Relaxed structures from a DFT study of one Mo atom on free-standing monolayer 1H-MoS2 with Re in place of one Mo

They can include metastable forms and reference structures, such as a clean host or a free molecule. Learned potentials proposed many of the starting structures, and made any amorphous part.

A slab (Mo27ReS54, net moment 5 μB), relaxed in r2SCAN+rVV10:
82
Lattice="14.2758 8.2421 0 -14.2758 8.2421 0 0 0 17" pbc="T T F"
S -12.401 7.159 6.71
S -0.025 2.109 6.774
S 12.436 7.208 6.772
S -3.198 1.846 6.938
S 3.162 1.835 6.938
S -7.923 4.573 6.892
S -4.77 4.587 6.898
S -1.621 4.629 6.91
S 1.587 4.631 6.903
S 4.741 4.581 6.898
S 7.902 4.578 6.893
S -9.469 7.323 6.911
S -6.34 7.326 6.891
S 3.158 7.346 6.891
S 6.317 7.322 6.891
S 9.455 7.33 6.909
S -3.183 7.351 6.89
S -0.014 7.351 6.893
S -7.944 10.079 6.896
S -4.784 10.075 6.891
S -1.598 10.087 6.897
S 1.575 10.081 6.895
S 4.761 10.068 6.89
S 7.917 10.078 6.898
S -3.218 12.793 6.903
S -0.009 12.828 6.937
S 3.199 12.78 6.91
Re -14.232 8.215 7.428
Mo 4.745 8.245 8.45
Mo -4.768 8.251 8.45
Mo -4.784 2.761 8.465
Mo -1.63 2.819 8.483
Mo 1.585 2.826 8.476
Mo 4.752 2.753 8.461
Mo -9.488 5.477 8.459
Mo -6.348 5.498 8.454
Mo -3.197 5.535 8.456
Mo -0.014 5.537 8.459
Mo 3.166 5.528 8.454
Mo 6.321 5.495 8.453
Mo 9.472 5.485 8.459
Mo -11.053 8.215 8.478
Mo -7.906 8.246 8.455
Mo 7.884 8.243 8.456
Mo 11.019 8.244 8.482
Mo -1.599 8.261 8.452
Mo 1.573 8.257 8.452
Mo -6.366 10.992 8.453
Mo -3.205 10.977 8.454
Mo -0.009 10.991 8.46
Mo 3.181 10.964 8.454
Mo 6.34 10.99 8.454
Mo -1.656 13.697 8.475
Mo 1.634 13.706 8.477
Mo -14.238 8.22 9.671
S 3.169 1.841 10.004
S -3.211 1.852 10.015
S -7.918 4.571 10.019
S -4.773 4.596 10.017
S 4.743 4.588 10.014
S 7.897 4.574 10.016
S -1.628 4.655 10.018
S 1.593 4.653 10.019
S -9.447 7.319 10.013
S -6.335 7.328 10.013
S 3.16 7.35 10.012
S 6.311 7.322 10.014
S 9.43 7.323 10.018
S -3.186 7.357 10.013
S -0.014 7.357 10.015
S -7.937 10.079 10.016
S -4.785 10.071 10.012
S -1.602 10.082 10.013
S 1.578 10.075 10.015
S 4.762 10.063 10.013
S 7.908 10.077 10.017
S -3.233 12.777 10.018
S -0.011 12.818 10.003
S 3.213 12.763 10.013
S -0.023 2.18 10.226
S 12.376 7.171 10.224
S -12.343 7.125 10.29

A slab (Mo27ReS54, net moment 3 μB), relaxed in r2SCAN+rVV10:
82
Lattice="14.2758 8.2421 0 -14.2758 8.2421 0 0 0 17" pbc="T T F"
S 0.252 1.998 5.814
Mo -0.636 1.488 7.675
S -3.076 1.846 7.936
S 4.729 4.557 7.93
S 3.149 7.3 7.949
S 6.346 7.322 7.934
S 12.793 7.437 7.946
S -7.957 10.058 7.945
S -6.344 12.815 7.934
S 3.084 1.795 7.955
S 1.51 4.509 7.96
S -4.749 4.592 7.996
S -1.591 4.586 8.033
S -9.531 7.315 7.98
S -6.348 7.318 7.971
S -3.173 7.317 7.991
S -0.01 7.319 7.983
S 9.559 7.337 7.955
S -4.762 10.065 7.957
S -1.581 10.067 7.977
S 1.58 10.07 7.974
S 4.748 10.066 7.956
S 7.945 10.082 7.953
S -3.15 12.826 7.958
S 0.011 12.816 8.003
S 3.159 12.823 7.992
S 6.34 12.821 7.971
S 1.573 15.565 8.044
Mo -4.756 2.747 9.533
Mo 1.47 2.669 9.498
Mo 4.72 2.735 9.493
Mo -6.351 5.49 9.535
Mo 3.144 5.454 9.496
Mo 6.334 5.483 9.482
Mo -11.106 8.233 9.549
Mo -7.939 8.238 9.519
Mo -4.767 8.245 9.528
Mo -1.591 8.244 9.543
Mo 1.585 8.233 9.522
Mo 4.753 8.22 9.496
Mo 7.942 8.239 9.492
Mo 11.146 8.253 9.528
Mo -6.361 10.987 9.496
Mo -3.178 10.989 9.516
Mo 0 10.979 9.543
Mo 3.172 10.977 9.529
Mo 6.342 10.977 9.51
Mo -4.753 13.734 9.495
Mo 4.758 13.725 9.539
Mo -3.178 5.511 9.578
Mo -0.006 5.495 9.551
Mo -1.588 13.722 9.554
Mo 1.596 13.725 9.581
Mo -1.665 2.824 9.669
Re 0.03 16.357 9.668
S 4.743 4.564 11.04
S 7.918 4.58 11.043
S 6.348 7.309 11.041
S 9.524 7.322 11.048
S -0.044 1.77 11.098
S 3.123 1.844 11.058
S 1.571 4.512 11.058
S -4.778 4.569 11.104
S -9.504 7.324 11.091
S -6.355 7.33 11.083
S 0.011 7.337 11.094
S 3.173 7.287 11.055
S -3.188 7.356 11.107
S 4.763 10.042 11.065
S -7.958 10.083 11.054
S -4.781 10.086 11.067
S -1.601 10.077 11.091
S 1.593 10.056 11.088
S 7.923 10.061 11.064
S 11.047 10.053 11.139
S -3.192 12.809 11.076
S -0.008 12.796 11.116
S 3.191 12.791 11.107
S 6.343 12.799 11.084
S -1.607 15.524 11.133
S -1.571 4.667 11.186
S -12.617 7.303 11.177

A slab (Mo27ReS54, net moment 5 μB), relaxed in r2SCAN+rVV10:
82
Lattice="14.2758 8.2421 0 -14.2758 8.2421 0 0 0 17" pbc="T T F"
S 9.436 7.265 5.813
S 1.629 15.513 5.822
S 3.178 1.846 5.881
S -3.196 1.888 5.857
S 0.016 1.867 5.866
S -7.926 4.587 5.915
S -4.765 4.587 5.935
S 1.574 4.6 5.921
S 4.736 4.586 5.909
S -9.496 7.321 5.892
S -6.328 7.334 5.935
S 3.138 7.336 5.932
S 6.298 7.322 5.893
S 12.707 7.388 5.896
S -7.925 10.072 5.911
S -4.738 10.088 5.945
S 1.551 10.088 5.945
S 4.736 10.077 5.917
S 7.916 10.091 5.895
S -6.361 12.802 5.905
S 3.168 12.806 5.908
S -3.136 12.863 5.941
S -0.049 12.853 5.94
S -1.591 4.571 5.951
S -3.169 7.327 5.959
S -0.02 7.333 5.957
S -1.594 10.09 5.959
Re -14.169 8.274 7.331
Mo 10.988 8.267 7.326
Mo 1.586 2.754 7.442
Mo 9.5 5.495 7.448
Mo -11.103 8.236 7.417
Mo 7.901 8.235 7.422
Mo 1.579 13.738 7.449
Mo -1.587 2.699 7.469
Mo 4.754 2.748 7.456
Mo -9.521 5.497 7.46
Mo -6.349 5.498 7.489
Mo -3.178 5.481 7.507
Mo -0.008 5.487 7.504
Mo 3.157 5.496 7.483
Mo 6.328 5.494 7.457
Mo -7.934 8.244 7.47
Mo 4.739 8.244 7.472
Mo -4.756 8.253 7.504
Mo -1.595 8.253 7.518
Mo 1.567 8.253 7.504
Mo -6.351 10.991 7.477
Mo -3.164 11.03 7.504
Mo -0.022 11.025 7.506
Mo 3.158 10.995 7.481
Mo 6.332 10.993 7.465
Mo 9.505 10.981 7.466
Mo -1.59 13.873 7.5
S -1.587 4.531 9.043
S -4.771 4.557 9.046
S 1.58 4.552 9.041
S 4.754 4.574 9.022
S 7.92 4.587 9.016
S -9.54 7.333 9.007
S -6.358 7.335 9.044
S 3.165 7.329 9.043
S 6.34 7.327 9.009
S 9.498 7.323 8.964
S -11.108 10.064 8.995
S -7.944 10.076 9.025
S 4.751 10.076 9.028
S 7.911 10.055 9.004
S 3.162 12.835 9.019
S 6.329 12.821 9.029
S -3.163 12.918 9.039
S -0.026 12.911 9.043
S 1.567 15.577 8.953
S -0.061 1.676 9.054
S -3.181 7.322 9.066
S -0.008 7.324 9.066
S 11.125 9.979 9.061
S -4.761 10.103 9.051
S -1.596 10.106 9.069
S 1.573 10.1 9.055
Mo 12.653 8.041 9.328
S -1.61 15.255 11.187

A slab (Mo27ReS54, net moment 5 μB), relaxed in r2SCAN+rVV10:
82
Lattice="14.2758 8.2421 0 -14.2758 8.2421 0 0 0 17" pbc="T T F"
S 12.4 7.451 5.814
Mo -0.989 15.171 7.672
S -4.747 4.545 7.944
S 6.364 7.301 7.948
S 7.949 10.04 7.93
S 4.746 10.059 7.933
S 6.335 12.806 7.934
S -0.076 12.878 7.938
S 1.419 15.584 7.947
S -0.006 1.802 8.046
S 3.157 1.823 8.005
S 1.576 4.547 7.992
S -1.584 4.554 7.98
S 4.75 4.557 7.974
S -9.548 7.325 7.959
S -6.351 7.31 7.956
S -3.178 7.309 7.971
S -0.013 7.304 7.97
S 3.169 7.302 7.955
S 9.601 7.276 7.961
S 11.164 9.997 7.956
S -7.942 10.063 7.977
S -4.765 10.06 7.99
S -1.617 10.057 7.995
S 1.556 10.065 7.954
S -6.348 12.798 7.983
S -3.19 12.797 8.036
S 3.126 12.835 7.956
Mo -6.349 5.463 9.495
Mo -3.179 5.471 9.518
Mo -0.005 5.481 9.539
Mo 3.168 5.482 9.529
Mo 6.339 5.48 9.522
Mo -7.942 8.219 9.517
Mo -4.772 8.215 9.527
Mo -1.594 8.22 9.535
Mo 1.583 8.228 9.51
Mo 4.765 8.23 9.495
Mo 7.966 8.22 9.495
Mo 11.215 8.162 9.499
Mo 9.532 10.944 9.493
Mo -9.523 10.976 9.544
Mo -6.359 10.966 9.542
Mo -0.017 10.974 9.534
Mo 3.154 10.982 9.492
Mo 6.346 10.967 9.481
Mo 4.744 13.725 9.495
Mo 1.54 13.751 9.531
Mo -1.593 2.732 9.55
Mo 1.577 2.741 9.582
Mo -11.102 8.23 9.557
Mo -3.198 10.958 9.578
Mo -4.771 13.713 9.551
Re 0.077 0.068 9.669
Mo -1.627 13.614 9.673
S 7.937 10.05 11.04
S 4.757 10.066 11.04
S 3.158 12.811 11.049
S 6.336 12.791 11.043
S -4.768 4.532 11.054
S -1.606 4.573 11.091
S 1.588 4.591 11.107
S 4.756 4.576 11.088
S 7.901 4.565 11.095
S -12.655 7.313 11.134
S -9.51 7.296 11.078
S -6.358 7.282 11.067
S -3.186 7.296 11.082
S 0.005 7.317 11.084
S 3.183 7.328 11.064
S 6.363 7.328 11.055
S 9.567 7.328 11.058
S -7.941 10.042 11.091
S -4.791 10.026 11.106
S -1.583 10.043 11.104
S 11.102 10.006 11.059
S -11.093 10.062 11.118
S 1.585 10.055 11.064
S 0.033 12.763 11.143
S -1.528 15.543 11.102
S -0.031 1.887 11.177
S -3.271 12.772 11.186

A slab (Mo27ReS54, net moment 3 μB), relaxed in r2SCAN+rVV10:
82
Lattice="14.2758 8.2421 0 -14.2758 8.2421 0 0 0 17" pbc="T T F"
S -12.41 7.187 6.739
S 12.393 7.178 6.727
S -0.001 2.079 6.791
S 3.181 1.839 6.938
S -7.914 4.575 6.892
S -4.757 4.582 6.899
S -1.604 4.623 6.905
S 1.6 4.623 6.906
S 4.752 4.583 6.899
S 7.907 4.574 6.892
S -9.463 7.328 6.912
S -6.329 7.322 6.89
S -3.172 7.345 6.891
S -0.003 7.347 6.893
S 3.166 7.346 6.89
S 6.323 7.323 6.89
S 9.455 7.327 6.913
S -7.931 10.078 6.897
S -4.775 10.069 6.89
S -1.588 10.083 6.895
S 1.582 10.084 6.896
S 4.768 10.07 6.89
S 7.925 10.078 6.896
S 11.09 10.079 6.938
S -3.216 12.784 6.905
S -0.004 12.833 6.936
S 3.209 12.787 6.904
Re -0.014 16.42 7.429
Mo -4.758 8.245 8.45
Mo 4.751 8.246 8.45
Mo -4.773 2.755 8.463
Mo -1.615 2.818 8.479
Mo 1.612 2.817 8.48
Mo 4.768 2.756 8.464
Mo -9.482 5.48 8.459
Mo -6.336 5.495 8.453
Mo -3.181 5.527 8.455
Mo -0.003 5.531 8.459
Mo 3.176 5.528 8.455
Mo 6.33 5.496 8.453
Mo 9.474 5.479 8.459
Mo -11.037 8.233 8.483
Mo -7.894 8.244 8.456
Mo 7.887 8.244 8.455
Mo 11.033 8.228 8.482
Mo -1.588 8.258 8.452
Mo 1.582 8.258 8.452
Mo -6.355 10.99 8.453
Mo -3.196 10.969 8.453
Mo -0.004 10.993 8.458
Mo 3.189 10.971 8.453
Mo 6.349 10.99 8.453
Mo -1.656 13.707 8.473
Mo 1.649 13.705 8.473
Mo -0.012 16.431 9.672
S -3.195 1.846 10.01
S 3.192 1.848 10.012
S -7.91 4.571 10.017
S -4.76 4.59 10.015
S -1.611 4.648 10.02
S 1.606 4.648 10.02
S 4.755 4.592 10.016
S 7.903 4.571 10.018
S -9.437 7.321 10.015
S -6.323 7.323 10.014
S 6.317 7.324 10.014
S 9.43 7.32 10.014
S -3.174 7.35 10.012
S -0.003 7.354 10.014
S 3.168 7.351 10.012
S -7.923 10.076 10.018
S -4.775 10.065 10.012
S -1.592 10.079 10.013
S 1.585 10.08 10.013
S 4.768 10.067 10.011
S 7.917 10.077 10.017
S -3.229 12.768 10.014
S -0.003 12.825 9.999
S 3.222 12.77 10.015
S -0.001 2.152 10.206
S -12.354 7.149 10.261
S 12.337 7.142 10.273
